Relaxed point defects in Sn3O4 (P21/c)

Each is one defect in a periodic cell, named by the atoms that it adds and removes. Nearby atoms may have rearranged, and its site needn't be the most stable one. Unless it was free, the lattice is the bulk crystal's, which may come from another functional.

One interstitial Zn atom (O32Sn24Zn), loosely relaxed in r2SCAN+rVV10:
57
Lattice="0 -9.6865 0 7.6651 -4.8433 5.7166 -8.6182 -4.8433 5.745" pbc="T T T"
Sn 0.015 -4.824 0.019
O 0.707 -8.246 1.313
O 0.756 -3.408 1.318
O -0.937 -10.698 1.516
O -0.927 -5.801 1.571
O 1.654 -11.146 2.839
O -2.105 -3.243 2.785
Sn -0.201 -2.41 2.84
O -2.055 -8.191 2.853
Sn -0.213 -7.245 2.871
O 1.652 -6.348 2.861
Sn -5.914 -4.84 3.99
Sn 2.34 -9.655 4.125
Sn -5.834 -9.643 4.06
Sn 2.314 -4.801 4.07
O 0.497 -8.635 4.227
O 0.449 -3.836 4.174
O -1.138 -11.015 4.334
Sn -2.994 -11.936 4.422
O -1.192 -6.283 4.425
Sn -3.054 -7.283 4.465
Sn 5.045 -12.085 4.585
Sn 5.086 -7.189 4.566
O -2.29 -13.476 5.57
O -6.852 -5.81 5.642
Sn -0.543 -14.503 5.729
Sn 7.639 -14.517 5.716
O 5.773 -13.651 5.731
O -6.74 -10.578 5.722
O 1.364 -10.591 5.735
Sn -0.489 -9.65 5.728
O -2.379 -8.762 5.734
O 5.806 -8.77 5.703
O 1.357 -5.709 5.727
Zn -3.957 -4.845 5.66
Sn -6.037 -12.106 6.935
Sn 2.065 -12.145 6.916
Sn 2.063 -7.257 6.906
Sn -6.018 -7.207 6.92
O 0.184 -13.092 7.036
O 0.203 -8.248 7.068
O -1.441 -10.662 7.249
O -1.437 -15.477 7.336
Sn 4.87 -14.563 7.396
Sn -3.304 -9.677 7.414
Sn 4.854 -9.674 7.363
Sn -3.326 -14.863 8.109
Sn -0.723 -16.933 8.61
O 1.159 -16.048 8.594
O -2.676 -12.96 8.61
Sn -0.781 -12.115 8.566
O 1.104 -11.226 8.561
O -2.599 -8.157 8.633
O -0.067 -13.55 9.877
O -0.032 -8.655 9.929
O -1.689 -11.064 10.093
O -1.658 -15.945 10.169

One interstitial Zn atom (O32Sn24Zn, charge -2), loosely relaxed in r2SCAN+rVV10:
57
Lattice="0 -9.6865 0 7.6651 -4.8433 5.7166 -8.6182 -4.8433 5.745" pbc="T T T"
O 0.757 -8.244 1.319
O 0.773 -3.42 1.331
O -0.87 -10.68 1.536
O -0.934 -5.806 1.57
O -2.08 -3.272 2.728
O -2.096 -8.181 2.839
Sn -0.182 -2.419 2.849
O 1.685 -11.17 2.865
Sn -0.238 -7.257 2.859
O 1.592 -6.314 2.891
Sn -5.799 -9.688 4.083
Sn 2.344 -9.616 4.1
O 0.46 -8.674 4.187
Sn 2.282 -4.841 4.166
O 0.436 -3.826 4.206
Sn -3.046 -11.967 4.319
O -1.157 -11.044 4.333
O -1.224 -6.286 4.418
Sn -3.092 -7.245 4.476
Sn 5.091 -7.232 4.502
Sn 5.049 -12.055 4.606
O -2.335 -13.458 5.526
O -6.791 -5.817 5.624
Sn -0.612 -14.5 5.747
O 5.871 -13.656 5.722
O 1.362 -10.584 5.73
Sn -0.51 -9.669 5.714
O -2.403 -8.779 5.714
O 5.844 -8.787 5.674
Sn -8.552 -4.843 5.722
O -6.68 -10.598 5.773
Sn -8.562 -9.7 5.779
O 1.276 -5.734 5.778
Zn -4.257 -14.087 5.873
Sn 2.055 -12.143 6.925
Sn 2.065 -7.333 6.948
Sn -6.004 -7.189 6.895
O 0.166 -13.096 7.048
Sn -5.966 -12.139 7.024
O 0.133 -8.212 7.005
O -1.52 -15.503 7.336
Sn 4.912 -14.577 7.339
O -1.427 -10.659 7.273
Sn 4.842 -9.685 7.299
Sn -3.304 -9.693 7.408
Sn -3.41 -14.906 8.115
Sn -0.751 -16.939 8.604
O 1.115 -16.021 8.586
O -2.602 -13.023 8.611
Sn -0.734 -12.117 8.603
O 1.15 -11.233 8.589
O -2.613 -8.188 8.642
Sn 1.885 -9.464 9.466
O -0.013 -13.561 9.915
O -0.011 -8.686 9.864
O -1.673 -11.093 10.11
O -1.584 -16.021 10.246

One interstitial Zn atom (O32Sn24Zn, charge -1, atomic moments summing to 0.6 μB), loosely relaxed in r2SCAN+rVV10:
57
Lattice="0 -9.6865 0 7.6651 -4.8433 5.7166 -8.6182 -4.8433 5.745" pbc="T T T"
O 0.741 -8.242 1.31
O 0.763 -3.403 1.308
O -0.887 -10.671 1.536
O -0.921 -5.8 1.579
O -2.088 -3.25 2.739
O 1.679 -11.164 2.844
O -2.088 -8.168 2.846
Sn -0.184 -2.414 2.84
Sn -0.228 -7.256 2.865
O 1.621 -6.336 2.884
Sn -5.815 -9.662 4.066
Sn 2.338 -9.649 4.117
Sn 2.296 -4.823 4.121
O 0.474 -8.667 4.199
O 0.442 -3.834 4.184
O -1.141 -11.032 4.331
Sn -3.012 -11.948 4.351
O -1.205 -6.289 4.428
Sn -3.08 -7.242 4.487
Sn 5.091 -7.22 4.54
Sn 5.055 -12.065 4.608
O -2.308 -13.456 5.537
O -6.804 -5.803 5.605
Sn -0.585 -14.503 5.734
O 5.826 -13.659 5.726
O 1.358 -10.593 5.734
Sn -0.503 -9.662 5.722
O -2.393 -8.77 5.722
O 5.823 -8.794 5.685
Sn -8.59 -4.839 5.728
Zn -4.166 -14.182 5.83
O -6.696 -10.583 5.753
Sn -8.579 -9.69 5.773
O 1.315 -5.72 5.756
Sn 2.05 -12.161 6.912
Sn 2.059 -7.288 6.931
Sn -6.011 -7.193 6.887
O 0.163 -13.101 7.035
Sn -5.996 -12.114 6.985
O 0.166 -8.226 7.029
O -1.481 -15.493 7.337
O -1.432 -10.656 7.271
Sn 4.852 -9.688 7.333
Sn 4.899 -14.566 7.376
Sn -3.302 -9.679 7.412
Sn -3.37 -14.9 8.117
Sn -0.736 -16.94 8.606
O 1.139 -16.041 8.596
O -2.644 -13 8.613
Sn -0.763 -12.126 8.584
O 1.129 -11.268 8.578
O -2.612 -8.164 8.637
Sn 1.814 -9.59 9.57
O -0.046 -13.571 9.891
O -0.034 -8.685 9.881
O -1.677 -11.095 10.113
O -1.605 -16.003 10.225

One interstitial Zn atom (O64Sn48Zn, charge +2), loosely relaxed in r2SCAN+rVV10:
113
Lattice="8.1417 9.6865 -0.0142 -8.1417 9.6865 0.0142 7.1886 0 11.4473" pbc="T T T"
O 1.896 3.998 0.015
O -6.207 8.842 0.03
O 1.929 8.801 0.021
Sn -8.117 9.706 0.015
O -1.875 15.509 0.003
Zn -1.02 12.134 0.387
Sn 2.544 12.127 1.121
Sn 2.567 2.43 1.18
Sn 2.592 7.229 1.212
O 0.541 11.205 1.242
Sn 2.636 16.996 1.229
O 0.698 1.485 1.28
O 0.681 6.34 1.257
O 0.735 16.076 1.286
O -0.899 3.909 1.6
O -0.925 8.714 1.586
O 7.258 8.759 1.578
O -0.856 13.635 1.584
Sn -2.795 4.824 1.686
Sn 5.366 9.682 1.658
Sn -2.825 14.629 1.669
Sn -2.794 9.66 1.761
O 6.049 6.433 2.844
O -2.033 11.314 2.78
O 6.023 11.262 2.82
Sn -0.223 2.433 2.873
O 1.679 3.29 2.883
O -2.119 6.396 2.857
Sn -0.218 7.235 2.885
Sn 7.948 7.311 2.87
O 1.663 8.136 2.871
O 1.717 12.988 2.869
O 1.698 17.858 2.904
Sn -0.123 12.151 3.054
Sn 2.344 4.839 4.088
Sn 2.409 9.632 4.095
Sn 10.502 9.738 4.073
O 8.609 10.664 4.149
Sn 2.375 14.58 4.071
O 0.466 15.48 4.122
O 0.458 5.78 4.158
O 0.53 10.632 4.189
O -1.144 8.243 4.426
O 7.021 8.228 4.448
O 6.988 13.059 4.447
Sn 5.134 7.296 4.538
Sn -3.043 12.126 4.501
Sn 5.104 12.121 4.519
O -1.16 13.098 4.487
Sn -3.029 7.281 4.551
Sn 7.698 4.883 5.73
O 5.81 5.735 5.703
O 1.427 8.773 5.743
O 9.582 8.84 5.747
Sn -0.448 9.674 5.739
Sn 7.691 9.699 5.722
O 5.791 10.538 5.665
O -2.328 10.583 5.673
O 1.416 13.631 5.699
Sn 7.662 14.519 5.73
O 5.784 15.407 5.718
O 1.405 3.962 5.767
Sn 2.103 7.211 6.913
Sn 10.278 7.304 6.943
Sn 2.096 12.108 6.911
Sn 10.209 12.082 6.93
O 0.198 6.321 6.998
O 8.409 6.312 7.002
O 0.228 11.148 7.015
O 8.322 11.14 7.049
O 6.78 3.913 7.302
O 6.746 8.695 7.267
O -1.414 8.753 7.293
Sn 4.86 9.587 7.281
O 6.729 13.578 7.328
Sn 4.87 4.802 7.355
Sn -3.291 9.73 7.357
Sn 4.854 14.546 7.406
O 5.554 1.57 8.55
O 5.523 6.372 8.54
Sn 7.418 7.236 8.548
O 5.513 11.163 8.507
Sn -0.721 7.302 8.556
O 1.181 8.157 8.575
O 9.291 8.159 8.606
Sn -0.7 12.122 8.589
Sn 7.378 12.112 8.609
O 9.288 12.949 8.629
O 1.187 12.998 8.602
O 5.544 16.106 8.576
Sn 9.974 9.736 9.75
Sn 10.013 14.518 9.75
Sn 9.98 4.894 9.766
Sn 1.838 9.669 9.766
O 8.155 15.539 9.802
O 8.095 5.801 9.854
O 8.041 10.648 9.93
O 0.004 10.655 9.873
Sn 4.164 11.854 9.887
O 6.47 8.169 10.133
Sn 4.639 2.436 10.248
O 6.524 3.369 10.171
Sn 4.578 7.213 10.217
O 6.438 13.127 10.185
Sn 4.624 17.046 10.221
O 6.547 17.915 10.169
Sn 7.186 4.846 11.446
O 5.289 5.705 11.43
Sn 7.212 9.505 11.434
O 5.217 10.532 11.373
O 13.459 10.555 11.404
O 9.022 13.702 11.442
Sn 7.212 14.742 11.391

One interstitial Zn atom (O64Sn48Zn, charge +1, atomic moments summing to 0.6 μB), relaxed in r2SCAN+rVV10:
113
Lattice="8.1417 9.6865 -0.0142 -8.1417 9.6865 0.0142 7.1886 0 11.4473" pbc="T T T"
O 1.92 3.931 0.013
Sn 0.025 4.82 0.008
O -6.262 8.787 0.03
O 1.861 8.842 0.019
O -1.979 10.563 0.043
O 1.792 13.626 0.001
Zn -2.618 12.255 1.086
Sn 2.552 2.382 1.221
Sn 2.563 7.285 1.164
Sn 2.54 12.089 1.162
Sn 2.531 16.877 1.167
O 0.683 1.457 1.287
O 0.733 6.272 1.3
O 0.636 11.17 1.301
O 0.636 15.95 1.301
O -0.899 3.88 1.591
Sn 5.114 5.151 1.635
O -0.863 8.684 1.572
O 7.24 8.732 1.574
O -1.028 13.518 1.581
Sn -2.785 4.822 1.67
Sn -2.778 9.417 1.726
Sn 5.352 9.674 1.664
O -2.107 6.396 2.842
O -2.157 11.243 2.777
O 6.025 11.234 2.838
O 1.667 3.292 2.885
O 5.998 6.484 2.88
Sn -0.196 7.227 2.881
Sn 7.92 7.273 2.872
O 1.694 8.109 2.889
Sn -0.18 12.13 2.933
Sn 7.912 12.101 2.866
O 1.676 12.999 2.873
O 1.674 17.789 2.872
Sn 10.496 9.678 4.029
Sn 2.353 4.844 4.086
Sn 2.358 9.68 4.076
O 8.621 10.643 4.139
Sn 2.346 14.554 4.075
O 0.468 5.782 4.17
O 0.456 10.623 4.154
O 0.439 15.465 4.151
O -1.143 8.23 4.421
O 6.994 13.058 4.438
Sn -3.025 7.269 4.541
O 7.032 8.232 4.458
Sn 5.108 12.11 4.531
O -1.158 13.04 4.471
Sn 5.14 7.336 4.618
Sn -3.048 12.123 4.57
O 5.797 5.715 5.718
O 1.42 8.784 5.743
O 9.59 8.812 5.732
Sn -0.46 9.666 5.739
Sn 7.709 9.699 5.731
O -2.352 10.548 5.693
O 5.812 10.55 5.694
O 1.414 13.632 5.733
Sn 7.68 14.507 5.73
O 5.807 15.405 5.696
O 1.425 3.948 5.755
Sn -0.461 14.527 5.751
Sn 2.098 7.23 6.938
Sn 10.258 7.262 6.931
Sn 2.104 12.086 6.931
Sn 10.261 12.101 6.941
O 0.211 6.289 7.028
O 8.381 6.292 7.025
O 0.216 11.135 7.018
O 8.383 11.144 7.029
O 6.747 3.873 7.299
O -1.399 8.714 7.3
O 6.77 8.693 7.274
Sn 4.885 9.618 7.344
O 6.732 13.551 7.288
Sn 4.87 4.829 7.401
Sn -3.278 9.676 7.396
Sn 4.85 14.521 7.362
O 5.626 11.125 8.547
O 5.545 1.544 8.565
O 5.56 6.39 8.578
Sn 7.448 7.263 8.594
O 1.171 8.123 8.617
O 9.322 8.154 8.608
Sn -0.709 12.095 8.596
Sn 7.444 12.123 8.591
O 1.161 12.989 8.593
O 9.32 13.006 8.602
O 5.527 16.077 8.554
Sn 7.42 16.943 8.579
Sn 10.001 4.842 9.765
Sn 1.858 9.674 9.798
Sn 9.993 9.722 9.787
Sn 9.954 14.557 9.815
O 8.131 5.802 9.889
O -0.016 10.637 9.886
O 8.124 10.704 9.912
Sn 4.467 12.198 9.896
O 8.06 15.486 9.887
O 6.398 13.098 10.101
O 6.492 17.927 10.14
O 6.523 3.367 10.169
O 6.503 8.25 10.152
Sn 4.598 17.02 10.189
Sn 4.629 2.434 10.253
Sn 4.638 7.26 10.257
O 5.336 5.715 11.443
Sn 7.152 9.727 11.435
O 13.447 10.558 11.421
Sn 7.098 14.517 11.444
O 5.256 15.494 11.448
Sn -0.953 9.681 11.455
